Relaxed point defects in NiPdSi2 (P21/m)

Each is one defect in a periodic cell, named by the atoms that it adds and removes. Nearby atoms may have rearranged, and its site needn't be the most stable one. Unless it was free, the lattice is the bulk crystal's, which may come from another functional.

One interstitial S atom (Ni16Pd16SSi32), relaxed in r2SCAN with the lattice free:
65
Lattice="-5.2661 -6.8552 -6.025 5.3118 -6.8788 6.0104 -5.3558 -6.8422 5.9865" pbc="T T T"
Si -3.727 -7.669 -3.518
Si -6.841 -9.415 -2.61
Ni -5.285 -11.053 -1.866
Ni -5.284 -7.873 -1.845
Pd -7.945 -11.152 -1.282
Pd -2.625 -11.136 -1.272
Pd -2.63 -7.644 -1.267
Pd -2.62 -4.241 -1.2
Si -9.74 -12.851 -0.629
Si -4.382 -12.679 -0.352
Si -4.393 -9.428 -0.437
Si -4.465 -6.114 -0.432
Si -0.763 -11.241 0.206
Si -0.786 -7.507 0.243
Si -6.166 -11.087 0.442
Si -0.799 -4.189 0.358
Si -6.107 -14.426 0.63
Pd -2.584 -9.281 1.079
Pd -7.928 -12.77 1.161
Pd -2.556 -12.788 1.159
Pd -2.602 -6.025 1.161
Si 0.211 -9.293 1.502
Ni 0.111 -12.954 1.609
Ni 0.073 -5.816 1.661
Ni 0.075 -2.539 1.775
Ni -5.2 -12.673 1.909
Ni -5.235 -9.427 1.858
Ni -1.061 -10.887 2.445
Si -3.649 -14.486 2.482
Si -3.577 -11.015 2.514
Si -3.66 -7.722 2.541
Si 1.605 -4.219 2.486
Si 1.44 -11.221 2.627
S 1.057 -7.559 2.646
Si -6.885 -16.224 3.408
Si -6.875 -12.746 3.422
Si -6.922 -9.418 3.393
Si -1.473 -5.922 3.4
Si -1.175 -12.897 3.566
Ni -5.309 -17.969 4.016
Ni -5.311 -14.466 4.016
Si -1.21 -9.32 3.983
Ni -5.343 -7.761 4.045
Ni -5.288 -11.027 4.055
Ni -0.028 -7.505 4.512
Ni 0.063 -11.162 4.577
Pd -2.632 -14.503 4.774
Pd -2.611 -11.15 4.812
Pd 2.698 -7.743 4.797
Pd -2.663 -7.588 4.801
Si -4.366 -16.238 5.242
Si -4.389 -12.76 5.418
Si -4.399 -9.381 5.476
Si 0.842 -9.343 5.673
Si 4.487 -7.763 6.355
Si -0.885 -14.649 6.488
Si -0.836 -11.151 6.673
Pd -2.608 -16.396 7.147
Pd -2.61 -9.334 7.147
Pd -2.567 -12.799 7.168
Pd 2.697 -9.419 7.185
Ni 0.069 -12.983 7.859
Ni 0.049 -9.362 7.936
Si 1.566 -11.171 8.469
Si -1.536 -12.863 9.444
